Relaxed structures: P4/nmm PbClF(001) on Pm-3m SrZrO3(100)

5 cells of PbClF(001) on 5 of SrZrO3(100), with [1-20] along [012]; the film is strained by +1.3% and +1.3% in the plane and −1.5% along its normal. The learned potential PET-MAD placed the film on the substrate, for up to three pairs of terminations. DFT then relaxed up to 6 Å on each side of the interface, with the rest of the substrate held and the rest of the film rigid, and the same atoms of each slab alone.

The interface (30 Cl, 30 F, 75 O, 30 Pb, 25 Sr and 25 Zr atoms), relaxed in r2SCAN+rVV10:
215
Lattice="4.1398 8.2797 0 -8.2797 4.1398 0 0 0 53.76" pbc="T T F"
Zr -2.072 2.065 6.695
O 0.002 2.064 6.709
O -6.204 4.136 6.708
O -2.064 4.136 6.708
Zr -6.212 6.205 6.695
O -4.138 6.204 6.709
Zr -2.072 6.205 6.695
O 0.002 6.204 6.709
Zr 2.068 6.205 6.695
O -6.204 8.276 6.708
O -2.064 8.276 6.708
O 2.075 8.276 6.708
O -4.138 10.344 6.709
Zr -2.072 10.345 6.695
O 0.002 10.344 6.709
Sr -4.148 4.134 8.529
Sr -0.008 4.134 8.529
Sr -4.148 8.274 8.529
Sr -0.008 8.274 8.529
Sr 4.132 8.274 8.529
O -2.065 2.068 8.649
O -6.205 6.208 8.649
O -2.065 6.208 8.649
O 2.075 6.208 8.649
O -2.065 10.348 8.649
O -4.136 2.07 10.735
Zr -2.069 2.069 10.74
O 0.004 2.07 10.735
O -6.196 4.139 10.737
O -2.056 4.139 10.737
Zr -6.209 6.209 10.74
O -4.136 6.21 10.735
Zr -2.069 6.209 10.74
O 0.004 6.21 10.735
Zr 2.071 6.209 10.74
O -6.196 8.279 10.737
O -2.056 8.279 10.737
O 2.084 8.279 10.737
O -4.136 10.35 10.735
Zr -2.069 10.349 10.74
Sr 0 0 12.786
O -2.07 2.07 12.786
Sr -4.14 4.14 12.786
Sr 0 4.14 12.786
O -6.21 6.21 12.786
O -2.07 6.21 12.786
O 2.07 6.21 12.786
Sr -4.14 8.28 12.786
Sr 0 8.28 12.786
O -2.07 10.35 12.786
O -4.14 2.07 14.856
Zr -2.07 2.07 14.856
O 0 2.07 14.856
O -6.21 4.14 14.856
O -2.07 4.14 14.856
O 2.07 4.14 14.856
Zr -6.21 6.21 14.856
O -4.14 6.21 14.856
Zr -2.07 6.21 14.856
O 0 6.21 14.856
Zr 2.07 6.21 14.856
O -2.07 8.28 14.856
O 2.07 8.28 14.856
O -4.14 10.35 14.856
Zr -2.07 10.35 14.856
Sr 0 0 16.926
O -2.07 2.07 16.926
Sr -4.14 4.14 16.926
Sr 0 4.14 16.926
O -6.21 6.21 16.926
O -2.07 6.21 16.926
O 2.07 6.21 16.926
Sr -4.14 8.28 16.926
Sr 0 8.28 16.926
O -2.07 10.35 16.926
O -4.14 2.07 18.996
Zr -2.07 2.07 18.996
O 0 2.07 18.996
O -6.21 4.14 18.996
O -2.07 4.14 18.996
O 2.07 4.14 18.996
Zr -6.21 6.21 18.996
O -4.14 6.21 18.996
Zr -2.07 6.21 18.996
O 0 6.21 18.996
Zr 2.07 6.21 18.996
O -2.07 8.28 18.996
O 2.07 8.28 18.996
O -4.14 10.35 18.996
Zr -2.07 10.35 18.996
Sr -4.106 4.172 20.909
O -5.959 5.98 21.047
O -2.335 6.216 21.042
O 2.203 6.554 20.979
Sr -4.176 8.102 20.974
Sr 0.132 8.253 20.97
Sr 4.113 8.254 20.974
O -2.297 2.034 21.082
Sr -0.12 4.08 21.087
O -1.925 10.516 21.183
O -0.041 6.151 22.638
O -6.145 8.281 22.59
O -0.02 1.983 22.729
Zr 2.004 6.163 23.006
O -2.199 4.123 23.103
Zr -6.268 6.238 23.145
O -4.159 10.477 23.125
Zr -2.095 2.047 23.245
Zr -2.071 6.223 23.155
O -2.05 8.326 23.201
O 1.859 8.266 23.229
Zr -2.083 10.374 23.217
O -4.143 6.254 23.387
O -6.19 4.169 23.593
O -4.195 2.103 23.727
Sr -4.098 4.272 24.948
Sr -4.419 8.38 24.901
O 1.784 5.946 24.98
O -6.365 6.833 25.038
Sr 0.023 8.03 24.957
Sr 4.026 8.236 24.955
O -1.481 2.028 25.139
Sr -0.054 4.148 25.081
O -1.595 6.138 25.096
O -2.673 10.242 25.517
Cl -6.282 4.852 27.509
Cl 0.336 9.904 27.475
Cl -3.32 7.321 27.585
Cl 2.784 6.854 27.717
Pb -2.558 10.267 27.661
Cl -0.604 4.191 27.937
Pb -0.967 1.232 28.875
Pb -5.941 7.891 28.897
Pb -3.517 4.506 29.003
Pb -0.226 7.034 28.951
F -4.755 6.204 30.228
F 1.463 8.316 30.212
F 0.721 2.518 30.285
F -2.245 2.873 30.303
F -5.06 3.356 30.329
F 1.034 5.479 30.27
F -1.881 5.808 30.286
F -1.375 8.595 30.297
F -4.446 9.036 30.307
F -3.962 12.151 30.329
Pb -6.405 4.921 31.726
Pb 2.792 6.644 31.683
Pb -3.079 7.54 31.735
Pb 0.17 9.931 31.729
Pb -0.577 4.126 31.852
Cl -1.011 1.257 32.777
Cl -3.495 4.569 32.777
Cl -0.183 7.053 32.777
Cl -5.979 7.881 32.777
Cl -2.667 10.365 32.777
Cl -0.596 4.157 34.9
Cl -6.391 4.985 34.9
Cl 2.716 6.641 34.9
Cl -3.08 7.468 34.9
Cl 0.232 9.952 34.9
Pb -1.012 1.258 35.926
Pb -3.496 4.57 35.926
Pb -0.184 7.054 35.926
Pb -5.98 7.882 35.926
Pb -2.668 10.366 35.926
F 0.644 2.498 37.382
F -2.256 2.913 37.386
F -5.152 3.326 37.382
F 1.056 5.396 37.386
F -1.84 5.81 37.382
F -4.74 6.224 37.386
F 1.472 8.294 37.382
F -1.428 8.708 37.386
F -4.324 9.122 37.382
F -3.912 12.02 37.386
Pb -0.596 4.159 38.839
Pb -6.392 4.987 38.839
Pb 2.716 6.643 38.839
Pb -3.08 7.471 38.839
Pb 0.232 9.955 38.839
Cl -1.011 1.257 39.865
Cl -3.495 4.569 39.865
Cl -0.183 7.053 39.865
Cl -5.979 7.881 39.865
Cl -2.667 10.365 39.865
Cl -0.596 4.157 41.988
Cl -6.391 4.985 41.988
Cl 2.716 6.641 41.988
Cl -3.08 7.468 41.988
Cl 0.232 9.952 41.988
Pb -1.012 1.259 43.035
Pb -3.496 4.57 43.035
Pb -0.184 7.054 43.035
Pb -5.98 7.882 43.035
Pb -2.668 10.366 43.035
F 0.65 2.496 44.49
F -2.251 2.913 44.495
F -5.146 3.324 44.49
F 1.061 5.397 44.495
F -1.834 5.808 44.49
F -4.735 6.225 44.495
F 1.478 8.292 44.49
F -1.423 8.709 44.495
F -4.318 9.12 44.49
F -3.907 12.021 44.495
Pb -0.609 4.16 45.96
Pb -6.404 4.988 45.96
Pb 2.703 6.644 45.96
Pb -3.092 7.472 45.96
Pb 0.219 9.956 45.96
Cl -1.001 1.268 47.017
Cl -3.485 4.579 47.017
Cl -0.173 7.063 47.017
Cl -5.969 7.891 47.017
Cl -2.657 10.375 47.017

The strained slab of P4/nmm PbClF(001) alone (30 Cl, 30 F and 30 Pb atoms), relaxed in r2SCAN+rVV10:
90
Lattice="4.1398 8.2797 0 -8.2797 4.1398 0 0 0 33.6" pbc="T T F"
Cl -0.577 4.156 7.199
Cl -6.377 4.99 7.206
Cl 2.74 6.639 7.211
Cl -3.064 7.462 7.208
Cl 0.248 9.95 7.214
Pb -1.021 1.267 8.251
Pb -3.505 4.574 8.261
Pb -0.186 7.058 8.254
Pb -5.987 7.89 8.259
Pb -2.676 10.371 8.256
F 0.651 2.505 9.702
F -2.245 2.91 9.709
F -5.147 3.334 9.716
F 1.063 5.389 9.709
F -1.827 5.817 9.71
F -4.726 6.229 9.714
F 1.49 8.294 9.703
F -1.413 8.711 9.704
F -4.32 9.126 9.709
F -3.899 12.025 9.708
Pb -0.592 4.156 11.162
Pb -6.39 4.994 11.162
Pb 2.718 6.639 11.16
Pb -3.074 7.474 11.161
Pb 0.238 9.951 11.159
Cl -1.001 1.26 12.194
Cl -3.485 4.572 12.194
Cl -0.173 7.056 12.194
Cl -5.969 7.884 12.194
Cl -2.657 10.368 12.194
Cl -0.586 4.16 14.317
Cl -6.382 4.988 14.317
Cl 2.726 6.644 14.317
Cl -3.07 7.472 14.317
Cl 0.242 9.955 14.317
Pb -1.002 1.261 15.344
Pb -3.486 4.573 15.344
Pb -0.174 7.057 15.344
Pb -5.97 7.885 15.344
Pb -2.658 10.369 15.344
F 0.654 2.501 16.8
F -2.246 2.916 16.803
F -5.142 3.329 16.8
F 1.066 5.399 16.803
F -1.83 5.813 16.8
F -4.73 6.228 16.803
F 1.482 8.297 16.8
F -1.418 8.711 16.803
F -4.314 9.125 16.8
F -3.902 12.023 16.803
Pb -0.586 4.162 18.256
Pb -6.382 4.99 18.256
Pb 2.725 6.646 18.256
Pb -3.07 7.474 18.256
Pb 0.241 9.958 18.256
Cl -1.001 1.26 19.282
Cl -3.485 4.572 19.282
Cl -0.173 7.056 19.282
Cl -5.969 7.884 19.282
Cl -2.657 10.368 19.282
Cl -0.586 4.16 21.405
Cl -6.382 4.988 21.405
Cl 2.726 6.644 21.405
Cl -3.07 7.472 21.405
Cl 0.242 9.955 21.405
Pb -1.002 1.262 22.452
Pb -3.486 4.573 22.452
Pb -0.174 7.057 22.452
Pb -5.97 7.885 22.452
Pb -2.658 10.369 22.452
F 0.66 2.499 23.907
F -2.241 2.916 23.912
F -5.136 3.327 23.907
F 1.071 5.4 23.912
F -1.824 5.811 23.907
F -4.725 6.228 23.912
F 1.488 8.295 23.907
F -1.413 8.712 23.912
F -4.308 9.123 23.907
F -3.897 12.024 23.912
Pb -0.599 4.163 25.377
Pb -6.394 4.991 25.377
Pb 2.713 6.647 25.377
Pb -3.083 7.475 25.377
Pb 0.229 9.959 25.377
Cl -0.991 1.27 26.435
Cl -3.475 4.582 26.435
Cl -0.163 7.066 26.435
Cl -5.959 7.894 26.435
Cl -2.647 10.378 26.435

The interface (30 Cl, 30 F, 75 O, 30 Pb, 25 Sr and 25 Zr atoms), relaxed in r2SCAN+rVV10:
215
Lattice="4.1398 8.2797 0 -8.2797 4.1398 0 0 0 53.76" pbc="T T F"
O -2.088 2.053 6.606
O -6.228 6.193 6.606
O -2.088 6.193 6.606
O 2.052 6.193 6.606
O -2.088 10.333 6.606
Sr -8.268 4.151 6.916
Sr -4.128 4.151 6.916
Sr 0.012 4.151 6.916
Sr -4.128 8.29 6.916
Sr 0.012 8.29 6.916
Zr -2.071 2.069 8.631
Zr -6.21 6.209 8.631
Zr -2.071 6.209 8.631
Zr 2.069 6.209 8.631
Zr -2.071 10.349 8.631
O -0.002 2.063 8.688
O -6.213 4.137 8.687
O -2.073 4.137 8.687
O 2.067 4.137 8.687
O -4.142 6.203 8.688
O -0.003 6.203 8.688
O -2.073 8.277 8.687
O 2.067 8.277 8.687
O -4.142 10.342 8.688
O -0.002 10.342 8.688
O -2.07 2.069 10.763
Sr -4.14 4.137 10.823
Sr 0 4.137 10.823
O -6.21 6.209 10.763
O -2.07 6.209 10.763
O 2.069 6.209 10.763
Sr -4.14 8.277 10.823
Sr 0 8.277 10.823
O -2.07 10.348 10.763
Sr -4.14 12.417 10.823
O -4.14 2.07 12.818
Zr -2.07 2.07 12.818
O 0 2.07 12.818
O -6.21 4.14 12.818
O -2.07 4.14 12.818
O 2.07 4.14 12.818
Zr -6.21 6.21 12.818
O -4.14 6.21 12.818
Zr -2.07 6.21 12.818
O 0 6.21 12.818
Zr 2.07 6.21 12.818
O -2.07 8.28 12.818
O 2.07 8.28 12.818
O -4.14 10.35 12.818
Zr -2.07 10.35 12.818
Sr 0 0 14.888
O -2.07 2.07 14.888
Sr -4.14 4.14 14.888
Sr 0 4.14 14.888
O -6.21 6.21 14.888
O -2.07 6.21 14.888
O 2.07 6.21 14.888
Sr -4.14 8.28 14.888
Sr 0 8.28 14.888
O -2.07 10.35 14.888
O -4.14 2.07 16.958
Zr -2.07 2.07 16.958
O 0 2.07 16.958
O -6.21 4.14 16.958
O -2.07 4.14 16.958
O 2.07 4.14 16.958
Zr -6.21 6.21 16.958
O -4.14 6.21 16.958
Zr -2.07 6.21 16.958
O 0 6.21 16.958
Zr 2.07 6.21 16.958
O -2.07 8.28 16.958
O 2.07 8.28 16.958
O -4.14 10.35 16.958
Zr -2.07 10.35 16.958
Sr 0 0 19.028
O -2.07 2.07 19.028
Sr -4.14 4.14 19.028
Sr 0 4.14 19.028
O -6.21 6.21 19.028
O -2.07 6.21 19.028
O 2.07 6.21 19.028
Sr -4.14 8.28 19.028
Sr 0 8.28 19.028
O -2.07 10.35 19.028
O 0.009 10.307 20.806
O -1.957 4.148 20.873
O -6.151 8.297 20.903
O -0.006 6.458 20.963
O -0.012 2.04 21.13
Zr -2.107 2.104 21.085
Zr -6.221 6.224 21.079
Zr -2.053 6.189 21.085
Zr 2.061 6.224 21.093
Zr -2.07 10.341 21.069
O -6.201 4.147 21.159
O -4.135 6.095 21.216
O -2.287 8.267 21.179
O -4.148 10.486 21.174
O 2.089 8.319 21.371
O -1.507 10.317 23.047
Sr -4.204 4.222 23.147
O 1.793 5.888 23.135
Sr -0.024 0.087 23.161
O -2.242 2.509 23.222
O -1.843 5.822 23.188
O -6.289 6.485 23.153
Sr -4.241 8.214 23.199
Sr 0.016 8.165 23.187
Sr 0.015 4.045 23.268
O -4.113 10.369 24.555
O -6.268 4.149 24.733
O -2.117 8.253 24.762
O 2.066 8.308 24.771
O -4.116 6.151 24.867
Zr -2.047 10.363 24.901
O -0.042 2.115 25.079
Zr -6.211 6.199 25.134
Zr 2.114 6.158 25.084
Zr -2.045 6.256 25.125
Zr -2.155 2.028 25.159
O 0.047 6.252 25.27
O -6.063 8.265 25.314
O -4.197 2.098 25.377
O -2.143 4.183 25.889
Cl -4.811 10.584 27.645
Cl -5.559 5.052 27.679
Cl -2.149 7.157 27.787
Cl 1.458 9.617 27.857
Cl 0.387 3.893 28.052
Pb -2.482 4.249 28.063
Pb -0.057 1.051 29.026
Pb 0.77 6.72 28.973
Pb -4.997 7.651 28.961
Pb -1.655 10.169 29.035
F -4.273 3.035 30.336
F -0.477 8.534 30.28
F -3.278 8.971 30.299
F -2.903 11.753 30.324
F -1.232 2.582 30.437
F 2.075 5.197 30.382
F -0.803 5.652 30.421
F -3.819 6.105 30.388
F -6.614 6.411 30.393
F 2.435 8.011 30.388
Pb -2.916 1.472 31.817
Pb 0.325 3.931 31.789
Pb -5.334 4.782 31.811
Pb -2.12 7.185 31.796
Pb -4.591 10.563 31.918
Cl -0.021 1.034 32.858
Cl -2.505 4.346 32.858
Cl 0.807 6.83 32.858
Cl -4.989 7.658 32.858
Cl -1.677 10.142 32.858
Cl 0.395 3.934 34.981
Cl -5.401 4.761 34.981
Cl -2.089 7.245 34.981
Cl 1.222 9.729 34.981
Cl -4.573 10.557 34.981
Pb -0.022 1.035 36.008
Pb -2.506 4.347 36.008
Pb 0.806 6.831 36.008
Pb -4.989 7.659 36.008
Pb -1.678 10.143 36.008
F -1.266 2.69 37.467
F -4.161 3.103 37.464
F 2.046 5.173 37.467
F -0.85 5.587 37.464
F -3.749 6.001 37.467
F -6.645 6.415 37.464
F 2.462 8.071 37.464
F -0.438 8.485 37.467
F -3.333 8.899 37.464
F -2.921 11.797 37.467
Pb 0.394 3.936 38.921
Pb -5.402 4.764 38.921
Pb -2.09 7.248 38.921
Pb 1.222 9.732 38.921
Pb -4.574 10.56 38.921
Cl -0.021 1.034 39.946
Cl -2.505 4.346 39.946
Cl 0.807 6.83 39.946
Cl -4.989 7.658 39.946
Cl -1.677 10.142 39.946
Cl 0.395 3.934 42.069
Cl -5.401 4.761 42.069
Cl -2.089 7.245 42.069
Cl 1.222 9.729 42.069
Cl -4.573 10.557 42.069
Pb -0.022 1.036 43.116
Pb -2.506 4.347 43.116
Pb 0.806 6.831 43.116
Pb -4.99 7.659 43.116
Pb -1.678 10.143 43.116
F -1.261 2.69 44.576
F -4.156 3.101 44.572
F 2.051 5.174 44.576
F -0.844 5.585 44.572
F -3.745 6.002 44.576
F -6.64 6.413 44.572
F 2.468 8.069 44.572
F -0.433 8.486 44.576
F -3.328 8.897 44.572
F -2.917 11.798 44.576
Pb 0.382 3.937 46.042
Pb -5.414 4.765 46.042
Pb -2.102 7.249 46.042
Pb 1.21 9.733 46.042
Pb -4.586 10.561 46.042
Cl -0.011 1.044 47.099
Cl -2.495 4.356 47.099
Cl 0.817 6.84 47.099
Cl -4.979 7.668 47.099
Cl -1.667 10.152 47.099
